Relaxed surfaces of MgSb4O11 (C2)

Miller indices refer to the conventional cell with roughly a = 28.5 Å, b = 4.7 Å, c = 5.5 Å, beta = 104.1°. A slab's termination, or an adsorbate's site, needn't be the most stable one. Unless it was free, the lattice is the bulk crystal's, which may come from another functional.

A (110) slab (6 Mg, 66 O and 24 Sb atoms), relaxed in r2SCAN with the first 42 atoms held:
96
Lattice="5.5202 0 0 -1.8488 14.0793 0 0 0 28.9921" pbc="T T F"
O 1.598 5.462 11.394
O 2.266 10.672 11.577
Mg 1.545 3.412 11.878
O 3.306 7.893 11.866
O 3.671 13.136 11.922
O -0.523 10.504 12.135
O 1.405 1.494 12.42
Sb 3.18 6.007 12.421
O 0.911 13.012 12.642
Sb -0.614 8.632 12.803
O 3.219 4.131 12.937
O 4.194 1.466 13.003
Sb 1.189 11.192 13.201
O -0.652 6.593 13.394
O 0.366 4.017 13.622
O 1.087 9.128 13.579
Sb 2.482 0.461 13.778
O 2.074 6.466 13.99
O 2.848 11.509 14.052
Sb 4.285 3.008 14.258
O 3.878 8.998 14.415
O -1.025 13.957 14.473
O 2.584 2.28 14.823
Sb 0.492 5.609 14.775
O 0.06 11.33 14.768
Mg 2.126 8.236 15.13
O 1.762 13.887 15.208
O 4.323 4.731 15.497
Sb 3.878 10.795 15.481
O -0.207 2.124 15.655
O 0.453 7.205 15.889
Sb 5.314 0.074 16.059
O 1.598 4.652 16.101
O 2.266 9.863 16.283
Mg 1.545 2.603 16.584
O 3.306 7.083 16.572
O 3.671 12.326 16.628
O -0.523 9.694 16.841
O 1.405 0.684 17.126
Sb 3.18 5.197 17.127
O 0.911 12.202 17.349
Sb -0.614 7.822 17.509
O 3.65 8.839 6.983
O -0.242 11.24 7.345
Sb 3.134 6.773 7.621
O 0.932 13.814 7.923
Sb -0.618 9.484 8.217
O 4.069 2.25 8.27
O 3.291 4.934 8.258
O -0.623 7.407 8.641
Sb 1.036 12.004 8.608
O 1.139 9.886 8.944
O 0.395 4.773 8.963
O 2.857 12.166 9.135
Sb 2.703 1.222 9.209
O 2.061 7.271 9.243
Sb 4.267 3.812 9.483
O 0.898 0.775 9.646
O 3.886 9.817 9.808
Sb 0.479 6.381 10.043
O 2.615 2.989 10.22
O -0.01 12.206 10.155
O 3.725 0.378 10.545
Mg 2.143 8.948 10.478
O 4.324 5.528 10.827
Sb 3.807 11.593 10.797
O -0.225 2.883 10.927
O 0.441 8.001 11.183
Sb 5.387 0.914 11.341
O 3.223 3.282 17.518
O 4.199 0.639 17.708
Sb 1.171 10.373 17.911
O -0.626 5.808 18.058
O 0.401 3.223 18.243
O 1.103 8.368 18.285
Sb 0.684 13.775 18.474
O 2.124 5.632 18.699
O 2.791 10.788 18.812
Sb 4.259 2.349 18.919
O 3.866 8.248 19.056
O -0.931 13.057 19.189
O 2.583 1.457 19.504
Sb 0.491 4.787 19.57
O 0.113 10.437 19.619
Mg 2.108 7.443 19.854
O 4.277 3.927 20.091
O 1.702 13.092 20.067
O 5.232 1.278 20.195
Sb 3.846 10.007 20.18
O 0.501 6.437 20.528
Sb 3.496 13.353 20.702
O 1.447 3.755 20.875
Mg 1.39 1.833 21.071
O 2.811 8.813 21.205
O 3.684 11.536 21.387
O 0.842 0.142 22.046

A (001) slab (8 Mg, 88 O and 32 Sb atoms), relaxed in r2SCAN:
128
Lattice="4.7752 0 0 0 28.7058 0 0 0 25.0876" pbc="T T F"
O 2.828 15.829 6.18
O 1.888 8.091 7.066
O 4.264 22.499 7.082
O 1.365 11.993 7.543
O 3.741 26.387 7.571
Mg 2.262 10.049 7.716
Mg 4.645 24.455 7.735
Sb 4.612 1.76 7.791
O 3.535 11.55 7.824
Sb 2.207 16.214 7.816
O 1.167 25.925 7.848
O 1.333 17.915 8.047
O 3.722 3.477 8.083
O 1.638 5.271 8.092
O 4.015 19.666 8.098
Sb 2.3 7.048 8.539
Sb 4.685 21.442 8.539
O 1.364 2.254 9.042
O 0.756 10.014 8.986
O 1.37 15.041 9.028
O 3.753 16.641 9.008
O 3.156 24.393 9.022
O 3.773 0.707 9.129
Sb 0.162 12.017 9.062
Sb 2.554 26.396 9.098
O 3.326 8.573 9.151
O 0.951 22.945 9.169
Sb 2.375 3.968 9.386
Sb 4.756 18.362 9.376
O 3.998 13.687 9.55
O 1.602 28.043 9.59
O 3.353 5.764 9.871
O 0.894 7.313 9.911
O 0.969 20.134 9.872
O 3.29 21.686 9.93
Sb 4.724 9.132 10.448
O 1.495 12.193 10.439
Sb 4.739 15.243 10.427
Sb 2.356 0.893 10.476
Sb 2.342 23.502 10.473
O 3.878 26.551 10.489
O 0.895 4.462 10.688
O 3.816 10.835 10.743
O 0.752 17.159 10.724
O 3.288 18.828 10.686
O 3.119 2.81 10.785
O 1.427 25.191 10.787
Sb 0.027 6.115 11.26
Sb 2.414 20.481 11.264
O 1.516 9.459 11.583
O 3.226 15.705 11.62
O 3.902 23.819 11.622
O 0.835 1.344 11.669
O 3.956 7.829 11.731
O 1.57 22.189 11.749
O 3.174 0.012 11.936
O 0.804 14.373 11.872
Mg 4.747 3.133 12.017
Sb 2.286 11.324 11.971
Mg 2.361 17.486 11.998
Sb 4.677 25.684 12.011
O 1.489 6.536 12.537
O 3.177 12.943 12.516
O 1.485 19.342 12.537
O 3.877 4.993 12.551
O 3.872 20.892 12.55
O 0.789 27.292 12.571
Sb 4.673 0.205 13.117
Mg 2.359 8.396 13.071
Sb 2.29 14.551 13.077
Mg 4.749 22.748 13.09
O 0.787 11.517 13.152
O 3.191 25.862 13.215
O 3.957 18.045 13.339
O 1.568 3.7 13.356
O 3.222 10.185 13.419
O 3.904 2.07 13.505
O 1.515 16.415 13.466
O 0.839 24.53 13.468
Sb 2.414 5.414 13.828
Sb 0.026 19.753 13.824
O 1.428 0.694 14.344
O 0.732 8.719 14.303
O 3.815 15.043 14.3
O 3.283 7.066 14.4
O 0.9 21.407 14.401
O 3.139 23.075 14.364
Sb 2.337 2.397 14.64
Sb 4.744 10.636 14.612
O 1.49 13.684 14.599
Sb 4.73 16.733 14.614
O 3.883 28.042 14.648
Sb 2.352 24.992 14.661
O 3.282 4.216 15.177
O 0.965 5.765 15.216
O 0.903 18.548 15.158
O 3.356 20.101 15.216
O 3.99 12.192 15.497
O 1.61 26.547 15.537
Sb 4.762 7.56 15.701
Sb 2.369 21.873 15.711
O 0.939 2.956 15.937
O 3.338 17.29 15.919
O 3.752 9.275 16.045
O 1.385 10.822 15.959
Sb 0.167 13.839 15.99
Sb 2.549 28.218 16.025
O 3.143 1.514 16.102
O 0.768 15.841 16.066
O 1.366 23.593 16.079
O 3.758 25.194 16.059
Sb 4.687 4.481 16.549
Sb 2.297 18.793 16.548
O 4.025 6.258 16.996
O 1.335 8.052 17.005
O 1.627 20.569 16.989
O 3.72 22.32 17.04
O 3.555 14.309 17.24
Sb 2.225 9.769 17.297
Sb 4.594 24.021 17.272
O 1.148 28.685 17.264
Mg 4.649 1.479 17.371
Mg 2.257 15.779 17.353
O 1.353 13.847 17.517
O 3.753 28.242 17.544
O 4.276 3.438 18.022
O 1.877 17.736 18.006
O 0.44 24.406 18.907

A (100) slab (4 Mg, 44 O and 16 Sb atoms), relaxed in r2SCAN with the first 28 atoms held:
64
Lattice="5.5202 0 0 0 9.5505 0 0 0 28.1954" pbc="T T F"
Sb 4.285 2.356 11.45
Mg 1.545 4.771 11.445
Sb 4.285 7.132 11.45
Mg 1.545 9.546 11.445
O 0.366 3.154 12.337
O 3.219 3.849 12.333
O 0.366 7.93 12.337
O 3.219 8.624 12.333
O 1.598 0.819 13.383
O 4.323 1.428 13.358
O 1.598 5.594 13.383
O 4.323 6.203 13.358
Sb 0.492 2.287 14.101
Sb 3.18 4.675 14.094
Sb 0.492 7.063 14.101
Sb 3.18 9.45 14.094
O 2.074 3.207 14.812
O 4.868 3.815 14.837
O 2.074 7.982 14.812
O 4.868 8.591 14.837
O 3.306 0.767 15.859
O 0.453 1.461 15.863
O 3.306 5.542 15.859
O 0.453 6.236 15.863
Sb 4.907 4.744 16.746
Sb 4.907 9.519 16.746
Mg 2.126 2.383 16.75
Mg 2.126 7.158 16.75
O 3.204 3.698 7.304
O 4.631 3.755 7.282
O 0.924 1.81 8.12
O 0.957 6.324 8.132
O 3.749 6.075 8.2
O 3.594 1.042 8.262
Sb 5.347 0.215 8.539
Sb 2.537 2.527 8.813
Sb 5.251 4.933 8.806
Sb 2.434 7.11 9.09
O 1.376 4.016 9.559
O 1.468 8.629 9.67
O 4.13 3.507 9.841
O 4.088 8.121 9.822
O 5.366 0.942 10.643
O 5.383 5.708 10.705
O 2.594 1.692 10.763
O 2.625 6.279 10.874
O 1.047 8.666 17.322
O 1.077 4.08 17.433
O 3.809 8.096 17.49
O 3.825 3.33 17.553
O 5.103 0.958 18.374
O 5.061 5.895 18.355
O 2.203 1.467 18.526
O 2.296 6.403 18.636
Sb 1.237 9.498 19.105
Sb 1.134 4.915 19.382
Sb 3.941 7.321 19.389
Sb 3.844 2.602 19.657
O 0.076 3.43 19.934
O 5.443 8.462 19.995
O 2.747 4.198 20.076
O 2.715 8.712 20.063
O 0.467 6.085 20.892
O 4.561 6.142 20.913

A (010) slab (10 Mg, 110 O and 40 Sb atoms), relaxed in r2SCAN with the first 68 atoms held:
160
Lattice="5.5202 0 0 1.8226 27.7508 0 0 0 28.0666" pbc="T T F"
O 3.219 5.173 11.418
O 4.124 22.578 11.418
O 4.868 7.677 11.452
O 2.475 20.074 11.452
O 4.194 2.558 11.935
O 3.149 25.193 11.935
O 2.76 0 12.01
O 3.878 10.22 12.049
O 5.58 12.578 12.003
O 1.762 15.172 12.003
O 3.464 17.531 12.049
O 0.366 5.177 12.113
O 2.074 7.652 12.06
O 5.269 20.098 12.06
O 6.977 22.574 12.113
Sb 3.878 12.171 12.796
Sb 3.465 15.579 12.796
Sb 2.482 1.699 12.869
Sb 4.285 4.29 12.911
Mg 2.126 9.59 12.884
Mg 5.217 18.16 12.884
Sb 3.058 23.461 12.911
Sb 4.861 26.052 12.869
Sb 0.492 6.941 12.98
Sb 6.851 20.81 12.98
O 2.584 3.669 13.591
O 4.759 24.082 13.591
O 0.823 1.242 13.653
O 2.266 11.389 13.744
O 3.671 13.875 13.666
O 5.077 16.362 13.744
O 6.519 26.509 13.653
O 4.323 6.198 13.839
O 5.973 8.703 13.806
O 1.37 19.048 13.806
O 3.019 21.553 13.839
O 4.997 11.318 14.323
O 2.345 16.433 14.323
O 3.611 1.297 14.39
O 5.313 3.656 14.437
O 1.598 6.223 14.448
O 0.911 13.875 14.397
O 5.745 21.528 14.448
O 2.03 24.095 14.437
O 3.732 26.454 14.39
O 3.306 8.699 14.5
O 4.037 19.052 14.5
Sb 5.314 1.704 15.184
Sb 2.029 26.047 15.184
Mg 1.545 4.285 15.272
Sb 4.907 9.586 15.298
Sb 1.189 12.176 15.257
Sb 6.153 15.574 15.257
Sb 2.436 18.165 15.298
Mg 5.797 23.466 15.272
Sb 3.18 6.934 15.367
Sb 4.163 20.816 15.367
O 1.087 10.206 15.979
O 2.848 12.633 16.041
O 4.495 15.117 16.041
O 6.256 17.544 15.979
O 0 0 16.053
O 1.405 2.487 16.131
O 5.938 25.264 16.131
O 3.219 5.173 16.194
O 4.868 7.677 16.227
O 2.475 20.074 16.227
O 4.124 22.578 16.194
O 3.918 2.642 7.084
O 5.554 5.056 7.123
O 1.789 22.695 7.123
O 3.425 25.109 7.084
O 2.76 0 7.23
Sb 0.537 7 8.116
Sb 6.806 20.751 8.116
Sb 2.649 1.683 8.211
Sb 4.293 4.237 8.236
Sb 3.05 23.514 8.236
Sb 4.693 26.067 8.211
O 0.836 1.397 8.704
O 6.507 26.354 8.704
O 2.547 3.692 8.902
O 4.796 24.059 8.902
O 4.292 6.184 9.006
O 5.89 8.694 9.031
O 1.452 19.057 9.031
O 3.051 21.567 9.006
O 5.16 11.319 9.457
O 2.183 16.432 9.457
O 1.614 6.226 9.622
O 0.911 13.875 9.556
O 5.729 21.525 9.622
O 3.722 1.175 9.668
O 5.32 3.628 9.744
O 3.284 8.728 9.746
O 4.059 19.022 9.746
O 2.023 24.123 9.744
O 3.621 26.575 9.668
Sb 5.399 1.734 10.43
Sb 1.944 26.017 10.43
Sb 4.922 9.607 10.451
Sb 1.065 12.162 10.505
Sb 6.278 15.589 10.505
Sb 2.421 18.143 10.451
Mg 1.534 4.381 10.57
Sb 3.187 6.978 10.573
Sb 4.155 20.773 10.573
Mg 5.809 23.369 10.57
O 2.838 12.567 11.12
O 4.505 15.184 11.12
O 0 0 11.232
O 1.113 10.231 11.235
O 6.23 17.52 11.235
O 1.477 2.468 11.311
O 5.866 25.283 11.311
O 4.196 2.548 16.723
O 3.147 25.203 16.723
O 2.76 0 16.849
O 0.403 5.167 16.82
O 2.108 7.637 16.834
O 3.89 10.242 16.779
O 3.453 17.509 16.779
O 5.235 20.114 16.834
O 6.939 22.584 16.82
O 5.642 12.547 16.908
O 1.701 15.203 16.908
Sb 2.534 1.741 17.648
Sb 3.867 12.162 17.565
Sb 3.476 15.589 17.565
Sb 4.809 26.009 17.648
Sb 4.276 4.424 17.663
Mg 2.111 9.597 17.679
Mg 5.231 18.154 17.679
Sb 3.066 23.327 17.663
Sb 0.504 6.937 17.854
Sb 6.838 20.814 17.854
O 2.591 3.641 18.379
O 4.751 24.109 18.379
O 0.912 1.158 18.47
O 3.671 13.875 18.476
O 6.431 26.593 18.47
O 4.325 6.164 18.586
O 6.045 8.715 18.551
O 1.298 19.036 18.551
O 3.018 21.587 18.586
O 2.804 11.187 18.775
O 4.539 16.563 18.775
O 5.245 3.58 19.095
O 2.098 24.171 19.095
O 3.555 1.343 19.344
O 1.485 6.131 19.302
O 5.858 21.62 19.302
O 3.788 26.408 19.344
Sb 5.352 1.689 19.928
Mg 1.4 4.275 19.862
Mg 5.942 23.476 19.862
Sb 1.99 26.062 19.928
O 0 0 20.893
O 0.859 2.763 21.105
O 6.484 24.988 21.105

A (11-1) slab (6 Mg, 66 O and 24 Sb atoms), relaxed in r2SCAN with the first 40 atoms held:
96
Lattice="7.299 0 0 -2.9603 13.8882 0 0 0 26.8902" pbc="T T F"
O 3.66 0.181 11.204
O 3.232 12.773 11.251
Sb 1.658 4.485 11.446
Mg 5.341 4.48 11.44
O 4.532 10.406 11.42
O -0.122 8.913 11.818
O 3.391 5.39 11.851
O 4.672 2.707 12.075
O 1.08 6.423 12.091
O 0.181 1.524 12.252
Sb -0.785 7.176 12.466
Sb 2.919 7.184 12.513
O -1.476 12.882 12.514
O 1.273 11.572 12.677
O 4.717 7.91 12.822
O 2.349 8.97 13.036
O 6.003 5.443 13.192
O 1.437 3.93 13.299
Sb 0.566 9.871 13.429
Mg 4.218 9.874 13.395
O 2.729 1.522 13.484
O 5.269 0.282 13.561
Sb 0.949 2.004 13.947
O -1.21 10.525 13.883
Sb 4.497 1.999 13.956
O 3.761 11.703 14.059
O -0.07 7.993 14.188
O 6.403 2.875 14.332
O 2.795 6.546 14.376
Sb -1.699 12.499 14.363
O 4.102 3.994 14.483
Sb 1.957 12.508 14.465
O 0.536 0.336 14.812
O 0.108 12.928 14.859
Mg 2.217 4.635 15.048
O 1.408 10.561 15.028
Sb 5.833 4.64 15.054
O 4.053 9.069 15.426
O 0.267 5.545 15.46
O 1.548 2.862 15.683
O 2.141 6.025 7.097
O 2.498 4.601 7.233
Sb 4.389 3.674 7.803
O -0.698 5.532 7.872
Mg 0.786 4.331 8.183
O 2.987 8.813 8.202
O 3.568 1.959 8.422
O 0.446 2.539 8.573
O 4.255 6.345 8.614
Sb 2.439 7.025 8.833
Sb -1.243 6.954 8.933
O 0.58 7.828 9.022
O 4.5 11.427 9.075
O -1.726 8.831 9.294
O 1.736 5.374 9.675
Sb 3.771 9.762 9.715
O 4.582 3.832 9.754
O 1.106 0.115 9.93
O 5.791 1.233 9.936
Mg 0.082 9.644 9.868
O 1.918 10.559 10.043
Sb 0.279 1.84 10.302
Sb 4.06 1.926 10.336
O -0.328 11.592 10.337
O 3.014 7.929 10.611
O 2.238 2.701 10.796
O -1.331 6.386 10.79
Sb -2.206 12.325 10.782
O -0.091 3.857 10.933
Sb 1.44 12.335 10.862
O 4.36 1.589 15.847
O 5.331 6.537 15.773
Sb -0.182 7.367 16.02
O 2.684 13.099 16.125
Sb 3.393 7.269 16.215
O -1.888 11.663 16.333
O 1.535 8.042 16.573
O 2.885 5.554 16.725
O -0.733 9.044 16.763
O 5.655 3.984 16.903
Mg 1.084 10.049 16.977
O 1.98 0.137 17.144
Sb 4.688 9.922 17.119
Sb 1.642 1.945 17.404
Sb 5.099 2.209 17.48
O 2.906 10.692 17.563
O 4.115 8.159 17.802
O 0.673 11.813 17.896
Sb 2.443 12.645 17.938
O -0.177 2.047 17.987
O 3.231 2.798 18.091
Sb -1.259 12.497 18.425
O 4.781 0.581 18.459
O -1.697 10.597 18.689
O 4.107 12.976 18.759
O -0.65 13.35 19.926
